Relaxed structures: P-3m1 MgBr2(0001) on Imma MgB7(001)

9 cells of MgBr2(0001) on 2 of MgB7(001), with [2-1-10] along [100]; the film is strained by +4.9% and +3.8% in the plane and −2.9% along its normal. The learned potential PET-MAD placed the film on the substrate, for up to three pairs of terminations. DFT then relaxed up to 6 Å on each side of the interface, with the rest of the substrate held and the rest of the film rigid, and the same atoms of each slab alone.

The interface (224 B, 54 Br and 59 Mg atoms), relaxed in r2SCAN+rVV10:
337
Lattice="-11.909 0 0 -5.9545 -10.416 0 0 0 48" pbc="T T F"
Mg -13.64 -7.812 7.193
Mg -7.685 -7.812 7.193
B -14.888 -9.621 7.796
B -8.933 -9.621 7.796
B -14.891 -6.004 7.793
B -8.936 -6.004 7.793
B -14.052 -4.56 7.962
B -9.781 -4.576 7.963
B -8.098 -4.56 7.962
B -3.826 -4.576 7.963
B -8.096 -0.651 7.962
B -2.141 -0.651 7.962
B -9.777 -0.634 7.961
B -3.823 -0.634 7.961
Mg -11.844 -2.628 8.053
Mg -5.889 -2.628 8.053
B -11.89 -8.644 8.425
B -5.936 -8.644 8.425
B -11.891 -6.979 8.425
B -5.936 -6.979 8.425
B -16.405 -9.562 8.707
B -13.357 -9.596 8.727
B -10.451 -9.562 8.707
B -7.403 -9.596 8.727
B -10.453 -6.063 8.71
B -4.499 -6.063 8.71
B -13.36 -6.029 8.73
B -7.406 -6.029 8.73
B -8.942 -3.456 9.034
B -2.988 -3.456 9.034
B -8.939 -1.752 9.034
B -2.985 -1.752 9.034
B -14.892 -8.667 9.321
B -8.937 -8.667 9.321
B -14.892 -6.959 9.32
B -8.937 -6.959 9.32
B -13.377 -4.391 9.546
B -10.446 -4.408 9.546
B -7.423 -4.391 9.546
B -4.492 -4.408 9.546
B -10.446 -0.803 9.543
B -7.423 -0.818 9.546
B -4.492 -0.803 9.543
B -1.469 -0.818 9.546
B -11.911 -3.687 10.118
B -5.957 -3.687 10.118
B -11.911 -1.525 10.113
B -5.957 -1.525 10.113
B -15.817 -9.736 10.45
B -9.862 -9.736 10.45
B -13.959 -9.739 10.455
B -8.004 -9.739 10.455
B -13.96 -5.886 10.456
B -9.86 -5.891 10.451
B -8.005 -5.886 10.456
B -3.905 -5.891 10.451
Mg -11.856 -7.814 10.57
Mg -5.902 -7.814 10.57
B -8.933 -4.376 10.595
B -2.979 -4.376 10.595
B -8.932 -0.834 10.596
B -2.978 -0.834 10.596
Mg -10.41 -2.603 11.198
Mg -7.452 -2.603 11.206
Mg -4.455 -2.603 11.198
Mg -1.498 -2.603 11.206
B -11.908 -4.344 11.788
B -5.954 -4.344 11.788
B -11.909 -0.865 11.784
B -5.955 -0.865 11.784
B -16.924 -9.755 11.886
B -12.85 -9.754 11.884
B -10.97 -9.755 11.886
B -6.895 -9.754 11.884
B -12.849 -5.871 11.884
B -10.969 -5.87 11.886
B -6.895 -5.871 11.884
B -5.015 -5.87 11.886
Mg -14.886 -7.812 12.111
Mg -8.932 -7.812 12.111
B -8.932 -3.732 12.274
B -2.977 -3.732 12.274
B -8.932 -1.476 12.274
B -2.977 -1.476 12.274
B -13.38 -4.394 12.846
B -10.438 -4.394 12.846
B -7.426 -4.394 12.846
B -4.483 -4.394 12.846
B -10.438 -0.815 12.846
B -7.426 -0.815 12.846
B -4.483 -0.815 12.846
B -1.471 -0.815 12.846
B -11.909 -8.683 13.01
B -5.955 -8.683 13.01
B -11.909 -6.941 13.01
B -5.955 -6.941 13.01
B -11.909 -3.475 13.406
B -5.955 -3.475 13.406
B -11.909 -1.733 13.406
B -5.954 -1.733 13.406
B -16.392 -9.601 13.569
B -13.38 -9.601 13.569
B -10.438 -9.601 13.569
B -7.426 -9.601 13.569
B -13.38 -6.022 13.569
B -10.438 -6.022 13.569
B -7.426 -6.022 13.569
B -4.483 -6.022 13.569
B -14.886 -8.94 14.141
B -8.932 -8.94 14.141
B -14.886 -6.684 14.141
B -8.932 -6.684 14.141
Mg -8.932 -2.604 14.304
Mg -2.977 -2.604 14.304
B -12.836 -4.542 14.53
B -10.982 -4.542 14.53
B -6.881 -4.542 14.53
B -5.027 -4.542 14.53
B -10.982 -0.666 14.53
B -6.881 -0.666 14.53
B -5.027 -0.666 14.53
B -0.927 -0.666 14.53
B -11.909 -9.555 14.635
B -5.955 -9.555 14.635
B -11.909 -6.069 14.635
B -5.954 -6.069 14.635
Mg -13.398 -7.812 15.231
Mg -10.42 -7.812 15.231
Mg -7.443 -7.812 15.231
Mg -4.466 -7.812 15.231
B -14.886 -9.555 15.827
B -8.932 -9.555 15.827
B -14.886 -6.069 15.827
B -8.932 -6.069 15.827
B -13.959 -4.542 15.932
B -9.859 -4.542 15.932
B -8.005 -4.542 15.932
B -3.904 -4.542 15.932
B -9.859 -0.666 15.932
B -8.005 -0.666 15.932
B -3.904 -0.666 15.932
B -2.05 -0.666 15.932
Mg -11.909 -2.604 16.157
Mg -5.954 -2.604 16.157
B -11.909 -8.94 16.32
B -5.955 -8.94 16.32
B -11.909 -6.684 16.32
B -5.955 -6.684 16.32
B -16.357 -9.601 16.892
B -13.415 -9.601 16.892
B -10.403 -9.601 16.892
B -7.461 -9.601 16.892
B -13.415 -6.022 16.892
B -10.403 -6.022 16.892
B -7.461 -6.022 16.892
B -4.448 -6.022 16.892
B -8.932 -3.475 17.056
B -2.977 -3.475 17.056
B -8.932 -1.733 17.056
B -2.977 -1.733 17.056
B -14.886 -8.683 17.452
B -8.932 -8.683 17.452
B -14.886 -6.941 17.452
B -8.932 -6.941 17.452
B -13.415 -4.394 17.615
B -10.403 -4.394 17.615
B -7.461 -4.394 17.615
B -4.448 -4.394 17.615
B -10.403 -0.815 17.615
B -7.461 -0.815 17.615
B -4.448 -0.815 17.615
B -1.506 -0.815 17.615
B -11.909 -3.732 18.188
B -5.955 -3.732 18.188
B -11.909 -1.476 18.188
B -5.955 -1.476 18.188
Mg -11.872 -7.811 18.38
Mg -5.916 -7.819 18.38
B -15.82 -9.77 18.572
B -13.955 -9.764 18.572
B -9.865 -9.77 18.571
B -7.999 -9.765 18.573
B -13.954 -5.859 18.573
B -9.865 -5.854 18.572
B -8 -5.859 18.572
B -3.91 -5.854 18.572
B -8.93 -4.336 18.68
B -2.975 -4.336 18.681
B -8.929 -0.872 18.679
B -2.974 -0.872 18.68
Mg -13.373 -2.604 19.327
Mg -10.418 -2.603 19.286
Mg -7.421 -2.604 19.322
Mg -4.461 -2.604 19.284
Mg -14.837 -7.809 19.897
Mg -8.885 -7.818 19.893
B -11.905 -4.375 19.873
B -5.95 -4.375 19.872
B -11.904 -0.834 19.869
B -5.951 -0.832 19.868
B -16.936 -9.736 19.99
B -12.831 -9.738 19.99
B -10.982 -9.735 19.987
B -6.877 -9.739 19.996
B -12.832 -5.886 19.996
B -10.982 -5.889 19.99
B -6.875 -5.886 19.99
B -5.026 -5.89 19.988
B -8.927 -3.721 20.382
B -2.972 -3.723 20.386
B -8.926 -1.486 20.381
B -2.971 -1.484 20.384
B -10.397 -4.431 20.927
B -7.464 -4.42 20.948
B -4.442 -4.433 20.928
B -10.399 -0.777 20.922
B -7.46 -0.786 20.947
B -4.445 -0.773 20.923
B -13.415 -4.422 20.953
B -1.503 -0.786 20.951
B -11.887 -8.651 21.064
B -5.932 -8.658 21.072
B -11.89 -6.972 21.068
B -5.935 -6.978 21.062
B -11.907 -3.493 21.471
B -5.957 -3.491 21.467
B -11.904 -1.718 21.469
B -5.954 -1.716 21.466
B -16.31 -9.542 21.696
B -13.386 -9.516 21.732
B -10.355 -9.534 21.696
B -7.429 -9.517 21.74
B -13.389 -6.109 21.74
B -10.358 -6.09 21.697
B -7.437 -6.109 21.73
B -4.404 -6.095 21.701
B -14.84 -8.644 22.003
B -8.884 -8.642 22.007
B -14.841 -6.987 22.014
B -8.886 -6.986 21.999
B -12.645 -4.702 22.447
B -6.704 -4.697 22.447
Mg -9.617 -2.598 22.443
Mg -3.681 -2.594 22.427
B -6.689 -0.503 22.437
B -0.724 -0.502 22.436
B -11.856 -9.497 22.642
B -5.912 -6.114 22.621
B -11.016 -4.624 22.578
B -5.077 -4.626 22.573
B -11.001 -0.598 22.58
B -5.059 -0.59 22.579
B -5.899 -9.497 22.674
B -11.862 -6.124 22.654
Mg -16.387 -7.853 23.519
Mg -10.423 -7.787 23.517
Br -7.667 -2.743 25.949
Br -7.733 -9.704 26
Br -15.62 -9.637 25.998
Br -9.675 -6.293 25.974
Br -11.702 -2.749 25.98
Br -11.638 -9.691 26.113
Br -13.671 -6.249 26.051
Br -5.668 -6.244 26.111
Br -3.713 -2.757 26.055
Mg -9.688 -3.867 27.362
Mg -7.685 -0.451 27.448
Mg -11.693 -0.445 27.393
Mg -11.688 -7.385 27.512
Mg -7.687 -7.431 27.47
Mg -13.644 -3.923 27.455
Mg -5.699 -3.899 27.471
Mg -3.701 -0.447 27.504
Mg -15.606 -7.369 27.572
Br -7.737 -5.054 28.839
Br -9.681 -1.585 28.835
Br -5.716 -8.586 28.913
Br -9.663 -8.525 28.937
Br -11.625 -5.056 28.87
Br -5.726 -1.619 28.917
Br -1.719 -1.596 28.913
Br -13.65 -8.563 28.956
Br -3.712 -5.045 28.956
Br -15.632 -9.711 32.118
Br -11.663 -9.711 32.118
Br -7.693 -9.711 32.118
Br -13.647 -6.239 32.118
Br -9.678 -6.239 32.118
Br -5.708 -6.239 32.118
Br -11.662 -2.768 32.118
Br -7.693 -2.768 32.118
Br -3.723 -2.768 32.118
Mg -15.63 -7.394 33.555
Mg -11.661 -7.394 33.555
Mg -7.691 -7.394 33.555
Mg -13.646 -3.922 33.555
Mg -9.676 -3.922 33.555
Mg -5.706 -3.922 33.555
Mg -11.661 -0.45 33.555
Mg -7.691 -0.45 33.555
Mg -3.722 -0.45 33.555
Br -13.645 -8.55 34.993
Br -9.675 -8.55 34.993
Br -5.706 -8.55 34.993
Br -11.66 -5.078 34.993
Br -7.691 -5.078 34.993
Br -3.721 -5.078 34.993
Br -9.676 -1.606 34.993
Br -5.706 -1.606 34.993
Br -1.736 -1.606 34.993
Br -15.638 -9.721 38.194
Br -11.668 -9.721 38.194
Br -7.699 -9.721 38.194
Br -13.653 -6.249 38.194
Br -9.684 -6.249 38.194
Br -5.714 -6.249 38.194
Br -11.668 -2.777 38.194
Br -7.699 -2.777 38.194
Br -3.729 -2.777 38.194
Mg -15.64 -7.402 39.631
Mg -11.67 -7.402 39.631
Mg -7.7 -7.402 39.631
Mg -13.655 -3.93 39.631
Mg -9.685 -3.93 39.631
Mg -5.716 -3.93 39.631
Mg -11.67 -0.458 39.631
Mg -7.7 -0.458 39.631
Mg -3.731 -0.458 39.631
Br -13.653 -8.559 41.075
Br -9.683 -8.559 41.075
Br -5.713 -8.559 41.075
Br -11.668 -5.087 41.075
Br -7.698 -5.087 41.075
Br -3.729 -5.087 41.075
Br -9.683 -1.615 41.075
Br -5.713 -1.615 41.075
Br -1.744 -1.615 41.075

The strained slab of P-3m1 MgBr2(0001) alone (54 Br and 27 Mg atoms), relaxed in r2SCAN+rVV10:
81
Lattice="-11.909 0 0 -5.9545 -10.416 0 0 0 28.8" pbc="T T F"
Br -15.629 -9.728 6.869
Br -11.66 -9.728 6.869
Br -7.69 -9.728 6.869
Br -13.645 -6.256 6.869
Br -9.675 -6.256 6.869
Br -5.705 -6.256 6.869
Br -11.66 -2.784 6.869
Br -7.69 -2.784 6.869
Br -3.721 -2.784 6.869
Mg -15.63 -7.41 8.315
Mg -11.661 -7.41 8.315
Mg -7.691 -7.41 8.315
Mg -13.645 -3.938 8.315
Mg -9.676 -3.938 8.315
Mg -5.706 -3.938 8.315
Mg -11.661 -0.466 8.315
Mg -7.691 -0.466 8.315
Mg -3.721 -0.466 8.315
Br -13.644 -8.567 9.752
Br -9.674 -8.567 9.752
Br -5.705 -8.567 9.752
Br -11.659 -5.095 9.752
Br -7.69 -5.095 9.752
Br -3.72 -5.095 9.752
Br -9.674 -1.623 9.752
Br -5.705 -1.623 9.752
Br -1.735 -1.623 9.752
Br -15.626 -9.736 12.974
Br -11.656 -9.736 12.974
Br -7.687 -9.736 12.974
Br -13.641 -6.264 12.974
Br -9.671 -6.264 12.974
Br -5.702 -6.264 12.974
Br -11.656 -2.792 12.974
Br -7.687 -2.792 12.974
Br -3.717 -2.792 12.974
Mg -15.624 -7.418 14.411
Mg -11.655 -7.418 14.411
Mg -7.685 -7.418 14.411
Mg -13.639 -3.946 14.411
Mg -9.67 -3.946 14.411
Mg -5.7 -3.946 14.411
Mg -11.655 -0.474 14.411
Mg -7.685 -0.474 14.411
Mg -3.715 -0.474 14.411
Br -13.639 -8.574 15.849
Br -9.669 -8.574 15.849
Br -5.7 -8.574 15.849
Br -11.654 -5.102 15.849
Br -7.684 -5.102 15.849
Br -3.715 -5.102 15.849
Br -9.669 -1.63 15.849
Br -5.7 -1.63 15.849
Br -1.73 -1.63 15.849
Br -15.632 -9.745 19.05
Br -11.662 -9.745 19.05
Br -7.692 -9.745 19.05
Br -13.647 -6.273 19.05
Br -9.677 -6.273 19.05
Br -5.708 -6.273 19.05
Br -11.662 -2.801 19.05
Br -7.692 -2.801 19.05
Br -3.723 -2.801 19.05
Mg -15.633 -7.426 20.487
Mg -11.664 -7.426 20.487
Mg -7.694 -7.426 20.487
Mg -13.649 -3.954 20.487
Mg -9.679 -3.954 20.487
Mg -5.709 -3.954 20.487
Mg -11.664 -0.482 20.487
Mg -7.694 -0.482 20.487
Mg -3.724 -0.482 20.487
Br -13.646 -8.583 21.931
Br -9.677 -8.583 21.931
Br -5.707 -8.583 21.931
Br -11.662 -5.111 21.931
Br -7.692 -5.111 21.931
Br -3.722 -5.111 21.931
Br -9.677 -1.639 21.931
Br -5.707 -1.639 21.931
Br -1.738 -1.639 21.931
